Relaxed structures: P63/mmc Ta3AlC2(0001) on Cmc21 WP2(010)

10 cells of Ta3AlC2(0001) on 5 of WP2(010), with [14-50] along [201]; the film is strained by −0.8% and −3.4% in the plane and +1.8% along its normal. The learned potential PET-MAD placed the film on the substrate, for up to three pairs of terminations. DFT then relaxed up to 6 Å on each side of the interface, with the rest of the substrate held and the rest of the film rigid, and the same atoms of each slab alone.

The interface (20 Al, 40 C, 60 P, 60 Ta and 30 W atoms), relaxed in r2SCAN+rVV10:
210
Lattice="-6.3431 4.9722 0 -3.1716 -9.9445 0 0 0 48" pbc="T T F"
P -7.925 -6.155 6.623
P -4.754 -6.155 6.623
P -7.925 -1.183 6.623
P -4.754 -1.183 6.623
P -1.582 -1.183 6.623
W -6.339 -7.444 8.031
W -3.168 -7.444 8.031
P -7.925 -4.407 7.991
P -4.753 -4.407 7.991
P -1.582 -4.407 7.991
W -6.339 -2.472 8.031
W -3.168 -2.472 8.031
P -4.753 0.565 7.991
P -1.582 0.565 7.991
W -6.339 2.5 8.031
P -4.753 -6.862 9.766
P -7.925 -1.89 9.766
P -4.753 -1.89 9.766
P -1.582 -1.89 9.766
P -4.753 3.082 9.766
W -9.511 -4.973 9.929
W -6.34 -4.973 9.929
W -3.168 -4.973 9.929
W -6.34 -0.001 9.929
W -3.168 -0.001 9.929
P -4.755 -8.486 11.165
P -7.926 -3.513 11.165
P -4.755 -3.514 11.165
P -1.583 -3.514 11.165
P -4.755 1.459 11.165
P -6.343 -5.964 12.257
P -3.172 -5.964 12.257
P -6.343 -0.991 12.257
P -3.172 -0.991 12.257
P -6.343 3.981 12.257
W -4.757 -7.462 13.455
W -7.929 -2.49 13.455
W -4.757 -2.49 13.455
W -1.586 -2.49 13.455
W -4.757 2.482 13.455
P -3.172 -9.362 13.72
P -6.343 -4.39 13.72
P -3.172 -4.39 13.72
P -6.343 0.583 13.72
P -3.172 0.583 13.72
P -6.343 -6.876 15.27
P -3.172 -6.876 15.27
P -6.343 -1.904 15.27
P -3.172 -1.903 15.27
P -6.343 3.069 15.27
W -7.929 -4.976 15.534
W -4.757 -4.976 15.534
W -7.929 -0.004 15.534
W -4.757 -0.004 15.534
W -1.586 -0.004 15.534
P -3.172 -8.45 16.732
P -6.343 -3.478 16.732
P -3.172 -3.478 16.732
P -6.343 1.495 16.732
P -3.172 1.495 16.732
P -7.926 -5.993 17.831
P -4.764 -5.98 17.828
P -7.931 -1.004 17.822
P -4.761 -1.04 17.801
P -1.569 -1.035 17.814
W -3.18 -7.453 19.031
W -3.159 -2.515 19.041
W -6.355 -2.508 19.051
W -6.319 2.469 19.07
W -3.186 2.473 19.058
P -4.768 0.563 19.22
P -1.529 0.583 19.22
P -7.939 -4.41 19.28
P -4.761 -4.42 19.315
P -1.611 -4.395 19.284
P -4.775 -1.913 20.832
P -7.979 -1.808 20.843
P -4.766 -6.829 20.873
P -1.538 -1.873 20.886
W -3.173 -0.086 20.897
W -6.354 -0.026 21.018
P -4.728 3.001 21.009
W -6.312 4.937 21.05
W -6.393 -5.011 21.088
W -3.191 -4.947 21.145
P -4.854 -8.568 22.051
P -7.928 -3.417 22.162
P -4.833 -3.499 22.285
P -1.497 -3.498 22.255
P -4.655 1.1 22.33
Ta -2.383 -6.451 24.168
Ta -5.2 -5.446 24.183
Ta -3.033 -3.487 24.196
Ta -5.892 -2.443 24.248
Ta -0.807 -1.478 24.172
Ta -3.638 -0.448 24.181
Ta -6.469 0.525 24.166
Ta -8.085 -4.521 24.261
Ta -4.281 2.549 24.265
Ta -4.563 -8.438 24.379
C -4.051 -6.749 25.511
C -6.888 -5.762 25.537
C -1.853 -4.797 25.466
C -4.739 -3.797 25.504
C -7.577 -2.811 25.501
C -2.487 -1.803 25.468
C -5.325 -0.806 25.485
C -0.27 0.149 25.533
C -3.139 1.186 25.501
C -5.985 2.193 25.48
Ta -2.912 -8.094 26.848
Ta -5.769 -7.095 26.835
Ta -3.552 -5.109 26.815
Ta -6.412 -4.117 26.839
Ta -1.339 -3.123 26.806
Ta -4.188 -2.13 26.805
Ta -7.052 -1.125 26.818
Ta -1.976 -0.151 26.844
Ta -4.828 0.856 26.813
Ta -5.458 3.828 26.845
C -4.625 -8.43 28.165
C -2.404 -6.433 28.157
C -5.253 -5.439 28.158
C -8.115 -4.454 28.165
C -3.036 -3.45 28.152
C -5.894 -2.449 28.151
C -0.822 -1.472 28.155
C -3.683 -0.471 28.155
C -6.532 0.526 28.151
C -4.303 2.51 28.159
Ta -4.106 -6.766 29.444
Ta -6.961 -5.772 29.444
Ta -1.886 -4.777 29.444
Ta -4.741 -3.783 29.444
Ta -7.595 -2.788 29.444
Ta -2.52 -1.794 29.444
Ta -5.375 -0.799 29.444
Ta -0.3 0.195 29.444
Ta -3.155 1.19 29.444
Ta -6.009 2.184 29.444
Al -2.96 -8.083 31.691
Al -5.815 -7.088 31.691
Al -3.594 -5.099 31.691
Al -6.449 -4.105 31.691
Al -1.374 -3.111 31.691
Al -4.229 -2.116 31.691
Al -7.083 -1.122 31.691
Al -2.009 -0.127 31.691
Al -4.863 0.867 31.691
Al -5.497 3.85 31.691
Ta -4.108 -6.765 33.936
Ta -6.962 -5.771 33.936
Ta -1.888 -4.776 33.936
Ta -4.742 -3.782 33.936
Ta -7.597 -2.787 33.936
Ta -2.522 -1.793 33.936
Ta -5.376 -0.799 33.936
Ta -0.302 0.196 33.936
Ta -3.156 1.19 33.936
Ta -6.011 2.185 33.936
C -4.623 -8.427 35.24
C -2.403 -6.438 35.24
C -5.258 -5.444 35.24
C -8.112 -4.45 35.24
C -3.038 -3.455 35.24
C -5.892 -2.461 35.24
C -0.817 -1.466 35.24
C -3.672 -0.472 35.24
C -6.526 0.523 35.24
C -4.306 2.511 35.24
Ta -2.923 -8.1 36.564
Ta -5.778 -7.106 36.564
Ta -3.558 -5.117 36.564
Ta -6.412 -4.122 36.564
Ta -1.337 -3.128 36.564
Ta -4.192 -2.134 36.564
Ta -7.046 -1.139 36.564
Ta -1.972 -0.145 36.564
Ta -4.826 0.85 36.564
Ta -5.46 3.833 36.564
C -4.076 -6.778 37.889
C -6.931 -5.783 37.889
C -1.856 -4.789 37.889
C -4.71 -3.794 37.889
C -7.565 -2.8 37.889
C -2.49 -1.806 37.889
C -5.345 -0.811 37.889
C -0.27 0.183 37.889
C -3.125 1.178 37.889
C -5.979 2.172 37.889
Ta -4.591 -8.442 39.172
Ta -2.371 -6.453 39.172
Ta -5.225 -5.459 39.172
Ta -8.08 -4.464 39.172
Ta -3.005 -3.47 39.172
Ta -5.86 -2.475 39.172
Ta -0.785 -1.481 39.172
Ta -3.64 -0.487 39.172
Ta -6.494 0.508 39.172
Ta -4.274 2.497 39.172
Al -2.898 -8.113 41.391
Al -5.752 -7.119 41.391
Al -3.532 -5.13 41.391
Al -6.387 -4.135 41.391
Al -1.312 -3.141 41.391
Al -4.167 -2.147 41.391
Al -7.021 -1.152 41.391
Al -1.947 -0.158 41.391
Al -4.801 0.837 41.391
Al -5.435 3.82 41.391

The strained slab of P63/mmc Ta3AlC2(0001) alone (20 Al, 40 C and 60 Ta atoms), relaxed in r2SCAN+rVV10:
120
Lattice="-6.3431 4.9722 0 -3.1716 -9.9445 0 0 0 30.24" pbc="T T F"
Ta -4.624 -8.469 6.552
Ta -2.403 -6.48 6.552
Ta -5.258 -5.486 6.552
Ta -8.112 -4.491 6.552
Ta -3.038 -3.497 6.552
Ta -5.892 -2.502 6.552
Ta -0.818 -1.508 6.552
Ta -3.672 -0.513 6.552
Ta -6.527 0.481 6.552
Ta -4.306 2.47 6.552
C -4.105 -6.809 7.798
C -6.959 -5.815 7.798
C -1.885 -4.82 7.798
C -4.739 -3.826 7.798
C -7.593 -2.831 7.798
C -2.519 -1.837 7.798
C -5.373 -0.843 7.798
C -0.299 0.152 7.798
C -3.153 1.146 7.798
C -6.008 2.141 7.798
Ta -2.951 -8.13 9.116
Ta -5.805 -7.136 9.116
Ta -3.585 -5.147 9.116
Ta -6.44 -4.152 9.116
Ta -1.365 -3.158 9.116
Ta -4.219 -2.164 9.116
Ta -7.074 -1.169 9.116
Ta -1.999 -0.175 9.116
Ta -4.854 0.82 9.116
Ta -5.488 3.803 9.116
C -4.654 -8.457 10.463
C -2.434 -6.468 10.463
C -5.288 -5.474 10.463
C -8.143 -4.479 10.463
C -3.068 -3.485 10.463
C -5.923 -2.49 10.463
C -0.848 -1.496 10.463
C -3.703 -0.501 10.463
C -6.557 0.493 10.463
C -4.337 2.482 10.463
Ta -4.137 -6.795 11.767
Ta -6.991 -5.801 11.767
Ta -1.917 -4.806 11.767
Ta -4.771 -3.812 11.767
Ta -7.626 -2.817 11.767
Ta -2.551 -1.823 11.767
Ta -5.406 -0.828 11.767
Ta -0.331 0.166 11.767
Ta -3.186 1.16 11.767
Ta -6.04 2.155 11.767
Al -2.991 -8.112 14.014
Al -5.845 -7.117 14.014
Al -3.625 -5.128 14.014
Al -6.48 -4.134 14.014
Al -1.405 -3.14 14.014
Al -4.26 -2.145 14.014
Al -7.114 -1.151 14.014
Al -2.039 -0.156 14.014
Al -4.894 0.838 14.014
Al -5.528 3.821 14.014
Ta -4.139 -6.794 16.26
Ta -6.993 -5.8 16.26
Ta -1.919 -4.805 16.26
Ta -4.773 -3.811 16.26
Ta -7.627 -2.816 16.26
Ta -2.553 -1.822 16.26
Ta -5.407 -0.827 16.26
Ta -0.333 0.167 16.26
Ta -3.187 1.161 16.26
Ta -6.042 2.156 16.26
C -4.654 -8.456 17.563
C -2.434 -6.467 17.563
C -5.288 -5.473 17.563
C -8.143 -4.479 17.563
C -3.068 -3.484 17.563
C -5.923 -2.49 17.563
C -0.848 -1.495 17.563
C -3.703 -0.501 17.563
C -6.557 0.494 17.563
C -4.337 2.482 17.563
Ta -2.954 -8.129 18.887
Ta -5.808 -7.135 18.887
Ta -3.588 -5.146 18.887
Ta -6.443 -4.151 18.887
Ta -1.368 -3.157 18.887
Ta -4.223 -2.163 18.887
Ta -7.077 -1.168 18.887
Ta -2.003 -0.174 18.887
Ta -4.857 0.821 18.887
Ta -5.491 3.804 18.887
C -4.107 -6.807 20.213
C -6.961 -5.812 20.213
C -1.887 -4.818 20.213
C -4.741 -3.823 20.213
C -7.596 -2.829 20.213
C -2.521 -1.835 20.213
C -5.375 -0.84 20.213
C -0.301 0.154 20.213
C -3.155 1.149 20.213
C -6.01 2.143 20.213
Ta -4.622 -8.471 21.495
Ta -2.402 -6.482 21.495
Ta -5.256 -5.488 21.495
Ta -8.111 -4.493 21.495
Ta -3.036 -3.499 21.495
Ta -5.891 -2.504 21.495
Ta -0.816 -1.51 21.495
Ta -3.67 -0.516 21.495
Ta -6.525 0.479 21.495
Ta -4.305 2.468 21.495
Al -2.929 -8.142 23.714
Al -5.783 -7.148 23.714
Al -3.563 -5.159 23.714
Al -6.418 -4.164 23.714
Al -1.343 -3.17 23.714
Al -4.197 -2.175 23.714
Al -7.052 -1.181 23.714
Al -1.977 -0.187 23.714
Al -4.832 0.808 23.714
Al -5.466 3.791 23.714
